Relaxed structures from a DFT study of SiI3N(CH3)2 adsorbed on Si-terminated C54-TiSi2(111)

They can include metastable forms and reference structures, such as a clean host or a free molecule. Learned potentials proposed many of the starting structures, and made any amorphous part.

A slab (C2H6I3NSi49Ti24), relaxed in rev-vdW-DF2 with the first 30 atoms held:
85
Lattice="11.8869 0 0 -3.2621 11.4608 0 0 0 25" pbc="T T F"
Si 0.07 2.651 6
Si 6.014 2.651 6
Si 2.945 6.471 6
Si 8.889 6.471 6
Si -0.123 10.292 6
Si 5.82 10.292 6
Si 3.042 1.896 6.934
Si 8.986 1.896 6.934
Si -0.026 5.716 6.934
Si 5.917 5.716 6.934
Si 2.849 9.536 6.934
Si 8.792 9.536 6.934
Ti 5.072 0.384 7.256
Ti 11.016 0.384 7.256
Ti 2.004 4.204 7.256
Ti 7.947 4.204 7.256
Ti -1.065 8.024 7.256
Ti 4.879 8.024 7.256
Ti -0.968 3.448 8.19
Ti 4.975 3.448 8.19
Ti 1.907 7.269 8.19
Ti 7.85 7.269 8.19
Ti -1.162 11.089 8.19
Ti 4.782 11.089 8.19
Si 1.062 1.936 8.512
Si 7.005 1.936 8.512
Si 3.937 5.757 8.512
Si 9.88 5.757 8.512
Si 0.868 9.577 8.512
Si 6.812 9.577 8.512
Si 3.998 1.21 9.459
Si 9.943 1.211 9.459
Si 0.929 5.032 9.461
Si 6.872 5.03 9.456
Si -2.141 8.851 9.457
Si 3.804 8.851 9.458
Si 2.921 3.451 9.738
Si 8.863 3.451 9.731
Si -0.149 7.273 9.731
Si 5.797 7.273 9.733
Si 2.728 11.093 9.737
Si 8.672 11.093 9.737
Si -0.047 2.707 10.545
Si 5.893 2.701 10.54
Si 2.828 6.522 10.541
Si 8.761 6.523 10.537
Si -0.242 10.343 10.54
Si 5.701 10.343 10.54
Ti 1.994 1.184 11.128
Ti 7.935 1.183 11.127
Ti -1.081 5.008 11.136
Ti 4.87 5.005 11.128
Ti 1.801 8.825 11.128
Ti 7.742 8.822 11.12
Ti 4.927 0.449 11.902
Ti 10.869 0.448 11.9
Ti 1.858 4.267 11.903
Ti 7.808 4.272 11.893
Ti -1.215 8.085 11.895
Ti 4.735 8.088 11.896
Si 9.757 2.747 12.245
Si 0.747 6.574 12.246
Si 3.811 2.753 12.271
Si 6.699 6.574 12.266
Si -2.334 10.39 12.271
Si 3.618 10.39 12.264
Si 0.209 2.595 12.907
Si 6.149 2.613 12.899
Si 3.081 6.424 12.902
Si 9.021 6.426 12.921
Si 0.003 10.242 12.898
Si 5.956 10.243 12.903
H 10.295 4.209 15.045
H -0.434 6.265 15.081
H 8.613 4.072 15.615
N 9.465 6.015 15.722
H -1.189 7.746 15.723
C 9.582 4.552 15.811
I 7.994 9.124 15.834
C -1.106 6.659 15.862
I 6.04 5.629 15.98
Si 8.135 6.776 16.55
H 9.95 4.233 16.804
H -0.658 6.454 16.851
I 8.481 6.667 18.999

A slab (C2H6I3NSi49Ti24), relaxed in rev-vdW-DF2 with the first 30 atoms held:
85
Lattice="11.8869 0 0 -3.2621 11.4608 0 0 0 25" pbc="T T F"
Si 0.07 2.651 6
Si 6.014 2.651 6
Si 2.945 6.471 6
Si 8.889 6.471 6
Si -0.123 10.292 6
Si 5.82 10.292 6
Si 3.042 1.896 6.934
Si 8.986 1.896 6.934
Si -0.026 5.716 6.934
Si 5.917 5.716 6.934
Si 2.849 9.536 6.934
Si 8.792 9.536 6.934
Ti 5.072 0.384 7.256
Ti 11.016 0.384 7.256
Ti 2.004 4.204 7.256
Ti 7.947 4.204 7.256
Ti -1.065 8.024 7.256
Ti 4.879 8.024 7.256
Ti -0.968 3.448 8.19
Ti 4.975 3.448 8.19
Ti 1.907 7.269 8.19
Ti 7.85 7.269 8.19
Ti -1.162 11.089 8.19
Ti 4.782 11.089 8.19
Si 1.062 1.936 8.512
Si 7.005 1.936 8.512
Si 3.937 5.757 8.512
Si 9.88 5.757 8.512
Si 0.868 9.577 8.512
Si 6.812 9.577 8.512
Si 3.997 1.209 9.457
Si 9.939 1.207 9.458
Si 0.927 5.03 9.452
Si 6.866 5.037 9.463
Si -2.143 8.854 9.456
Si 3.786 8.866 9.454
Si 2.915 3.443 9.724
Si 8.862 3.451 9.735
Si -0.146 7.278 9.735
Si 5.767 7.292 9.73
Si 2.729 11.102 9.742
Si 8.673 11.094 9.729
Si -0.053 2.696 10.544
Si 5.891 2.697 10.547
Si 2.821 6.529 10.512
Si 8.799 6.543 10.544
Si -0.241 10.338 10.543
Si 5.691 10.334 10.521
Ti 1.991 1.179 11.116
Ti 7.933 1.181 11.133
Ti -1.074 4.999 11.12
Ti 4.851 4.999 11.128
Ti 1.798 8.817 11.139
Ti 7.745 8.837 11.134
Ti 4.917 0.449 11.897
Ti 10.899 0.468 11.886
Ti 7.818 4.248 11.906
Ti 1.852 4.263 11.879
Ti -1.221 8.091 11.896
Ti 4.76 8.074 12.012
Si 6.739 6.536 12.128
Si 3.804 2.746 12.25
Si 9.768 2.744 12.26
Si 0.717 6.565 12.261
Si -2.326 10.394 12.272
Si 3.597 10.393 12.284
Si 0.222 2.61 12.908
Si 6.141 2.611 12.91
Si 3.021 6.399 12.864
Si 9.055 6.383 12.912
Si 0.007 10.244 12.907
Si 5.922 10.361 12.861
I 5.575 7.636 15.004
H 3.026 4.01 15.133
H 0.88 5.073 15.135
H 0.685 6.747 15.715
H 4.465 4.854 15.755
N 2.663 5.982 15.769
C 3.386 4.71 15.906
C 1.213 5.802 15.893
I 2.071 9.388 15.866
Si 3.444 7.413 16.338
H 3.22 4.26 16.901
H 0.94 5.416 16.893
I 4.068 7.257 18.732

A slab (C2H6I3NSi49Ti24), relaxed in rev-vdW-DF2 with the first 30 atoms held:
85
Lattice="11.8869 0 0 -3.2621 11.4608 0 0 0 25" pbc="T T F"
Si 0.07 2.651 6
Si 6.014 2.651 6
Si 2.945 6.471 6
Si 8.889 6.471 6
Si -0.123 10.292 6
Si 5.82 10.292 6
Si 3.042 1.896 6.934
Si 8.986 1.896 6.934
Si -0.026 5.716 6.934
Si 5.917 5.716 6.934
Si 2.849 9.536 6.934
Si 8.792 9.536 6.934
Ti 5.072 0.384 7.256
Ti 11.016 0.384 7.256
Ti 2.004 4.204 7.256
Ti 7.947 4.204 7.256
Ti -1.065 8.024 7.256
Ti 4.879 8.024 7.256
Ti -0.968 3.448 8.19
Ti 4.975 3.448 8.19
Ti 1.907 7.269 8.19
Ti 7.85 7.269 8.19
Ti -1.162 11.089 8.19
Ti 4.782 11.089 8.19
Si 1.062 1.936 8.512
Si 7.005 1.936 8.512
Si 3.937 5.757 8.512
Si 9.88 5.757 8.512
Si 0.868 9.577 8.512
Si 6.812 9.577 8.512
Si 3.995 1.212 9.456
Si 9.938 1.211 9.456
Si 0.922 5.037 9.46
Si 6.871 5.032 9.454
Si -2.154 8.862 9.457
Si 3.801 8.853 9.459
Si 8.862 3.449 9.727
Si 2.917 3.453 9.736
Si -0.164 7.289 9.75
Si 5.797 7.278 9.736
Si 2.73 11.094 9.726
Si 8.668 11.1 9.739
Si -0.051 2.695 10.545
Si 5.893 2.701 10.54
Si 2.836 6.535 10.541
Si 8.773 6.536 10.511
Si -0.253 10.338 10.515
Si 5.703 10.342 10.543
Ti 1.993 1.181 11.134
Ti 7.935 1.183 11.117
Ti -1.081 4.999 11.13
Ti 4.866 5.002 11.122
Ti 1.794 8.835 11.142
Ti 7.74 8.822 11.143
Ti 4.947 0.469 11.875
Ti 10.857 0.451 11.898
Ti 1.866 4.261 11.905
Ti 7.786 4.254 11.888
Ti 4.729 8.094 11.896
Ti -1.194 8.093 12.012
Si 0.776 6.557 12.192
Si 9.746 2.748 12.256
Si 3.814 2.752 12.258
Si 6.657 6.566 12.266
Si -2.34 10.406 12.266
Si 3.611 10.397 12.262
Si 8.977 6.357 12.838
Si 0.191 2.623 12.906
Si 6.15 2.602 12.904
Si 3.096 6.41 12.904
Si 5.946 10.247 12.907
Si -0.01 10.354 12.865
H 1.387 0.574 15.133
H 3.635 1.387 15.162
I -1.133 7.691 15.154
H 4.973 0.37 15.752
H -2.277 10.434 15.801
N -0.213 10.943 15.818
C 3.927 0.65 15.929
I 2.641 9.004 15.9
C -1.629 11.313 15.929
Si 0.27 9.391 16.393
H 1.414 0.315 16.909
H 3.843 1.126 16.923
I -0.191 9.081 18.813

A slab (C2H6I3NSi49Ti24), relaxed in rev-vdW-DF2 with the first 30 atoms held:
85
Lattice="11.8869 0 0 -3.2621 11.4608 0 0 0 25" pbc="T T F"
Si 0.07 2.651 6
Si 6.014 2.651 6
Si 2.945 6.471 6
Si 8.889 6.471 6
Si -0.123 10.292 6
Si 5.82 10.292 6
Si 3.042 1.896 6.934
Si 8.986 1.896 6.934
Si -0.026 5.716 6.934
Si 5.917 5.716 6.934
Si 2.849 9.536 6.934
Si 8.792 9.536 6.934
Ti 5.072 0.384 7.256
Ti 11.016 0.384 7.256
Ti 2.004 4.204 7.256
Ti 7.947 4.204 7.256
Ti -1.065 8.024 7.256
Ti 4.879 8.024 7.256
Ti -0.968 3.448 8.19
Ti 4.975 3.448 8.19
Ti 1.907 7.269 8.19
Ti 7.85 7.269 8.19
Ti -1.162 11.089 8.19
Ti 4.782 11.089 8.19
Si 1.062 1.936 8.512
Si 7.005 1.936 8.512
Si 3.937 5.757 8.512
Si 9.88 5.757 8.512
Si 0.868 9.577 8.512
Si 6.812 9.577 8.512
Si 3.998 1.211 9.461
Si 9.94 1.21 9.456
Si 0.928 5.03 9.457
Si 6.872 5.031 9.459
Si 3.804 8.85 9.459
Si -2.138 8.851 9.459
Si 2.92 3.453 9.733
Si 8.865 3.453 9.732
Si -0.146 7.273 9.737
Si 5.796 7.273 9.737
Si 2.728 11.091 9.738
Si 8.669 11.092 9.728
Si -0.057 2.702 10.537
Si 5.895 2.701 10.539
Si 2.827 6.523 10.539
Si 8.77 6.522 10.541
Si -0.24 10.347 10.545
Si 5.699 10.34 10.541
Ti 1.987 1.187 11.136
Ti 7.938 1.184 11.128
Ti -1.077 5.001 11.121
Ti 4.87 5.004 11.129
Ti 1.801 8.824 11.127
Ti 7.741 8.822 11.127
Ti 4.926 0.447 11.902
Ti 10.876 0.449 11.889
Ti 1.851 4.262 11.897
Ti 7.805 4.268 11.898
Ti -1.21 8.088 11.9
Ti 4.733 8.089 11.902
Si -2.322 10.386 12.238
Si 9.77 2.749 12.261
Si 3.812 2.753 12.252
Si 0.736 6.569 12.269
Si 6.686 6.569 12.266
Si 3.616 10.393 12.271
Si 0.202 2.595 12.921
Si 6.146 2.604 12.899
Si 3.073 6.419 12.898
Si 9.025 6.423 12.903
Si 0.015 10.236 12.908
Si 5.953 10.255 12.902
H 1.103 0.147 15.042
H 2.532 2.022 15.088
H 11.298 0.247 15.587
N 0.525 2.051 15.717
H 1.988 3.591 15.732
C 0.434 0.585 15.8
I -0.542 5.327 15.842
C 1.918 2.503 15.866
I 8.966 2.117 15.96
Si -0.695 2.978 16.545
H 0.739 0.214 16.797
H 2.327 2.234 16.857
I -0.374 2.812 18.994

A slab (C2H6I3NSi49Ti24), relaxed in rev-vdW-DF2 with the first 30 atoms held:
85
Lattice="11.8869 0 0 -3.2621 11.4608 0 0 0 25" pbc="T T F"
Si 0.07 2.651 6
Si 6.014 2.651 6
Si 2.945 6.471 6
Si 8.889 6.471 6
Si -0.123 10.292 6
Si 5.82 10.292 6
Si 3.042 1.896 6.934
Si 8.986 1.896 6.934
Si -0.026 5.716 6.934
Si 5.917 5.716 6.934
Si 2.849 9.536 6.934
Si 8.792 9.536 6.934
Ti 5.072 0.384 7.256
Ti 11.016 0.384 7.256
Ti 2.004 4.204 7.256
Ti 7.947 4.204 7.256
Ti -1.065 8.024 7.256
Ti 4.879 8.024 7.256
Ti -0.968 3.448 8.19
Ti 4.975 3.448 8.19
Ti 1.907 7.269 8.19
Ti 7.85 7.269 8.19
Ti -1.162 11.089 8.19
Ti 4.782 11.089 8.19
Si 1.062 1.936 8.512
Si 7.005 1.936 8.512
Si 3.937 5.757 8.512
Si 9.88 5.757 8.512
Si 0.868 9.577 8.512
Si 6.812 9.577 8.512
Si 3.998 1.212 9.461
Si 9.94 1.211 9.456
Si 0.928 5.03 9.457
Si 6.872 5.032 9.459
Si -2.138 8.851 9.459
Si 3.804 8.85 9.459
Si 2.92 3.454 9.733
Si 8.865 3.454 9.732
Si -0.146 7.273 9.736
Si 5.796 7.273 9.738
Si 2.727 11.091 9.738
Si 8.668 11.092 9.729
Si -0.057 2.703 10.536
Si 5.896 2.701 10.539
Si 2.827 6.523 10.539
Si 8.77 6.522 10.541
Si -0.24 10.347 10.546
Si 5.7 10.34 10.542
Ti 1.987 1.187 11.136
Ti 7.938 1.185 11.129
Ti -1.077 5.001 11.123
Ti 4.87 5.004 11.13
Ti 1.801 8.824 11.127
Ti 7.742 8.823 11.127
Ti 4.925 0.447 11.902
Ti 10.877 0.449 11.89
Ti 1.851 4.263 11.896
Ti 7.805 4.268 11.899
Ti -1.21 8.089 11.9
Ti 4.733 8.09 11.902
Si -2.322 10.387 12.239
Si 9.771 2.748 12.258
Si 3.811 2.753 12.251
Si 0.737 6.57 12.264
Si 6.686 6.57 12.266
Si 3.616 10.393 12.271
Si 0.202 2.597 12.922
Si 6.145 2.602 12.898
Si 3.073 6.419 12.898
Si 9.025 6.424 12.903
Si 0.014 10.238 12.909
Si 5.953 10.257 12.902
H 1.007 0.137 15.046
H 2.527 1.941 15.067
H 11.214 0.324 15.602
N 0.527 2.073 15.706
H 2.063 3.542 15.694
C 0.366 0.614 15.805
C 1.941 2.461 15.843
I -0.373 5.401 15.842
I 8.976 2.316 15.956
Si -0.643 3.061 16.538
H 0.661 0.239 16.803
H 2.342 2.184 16.835
I -0.327 2.875 18.986
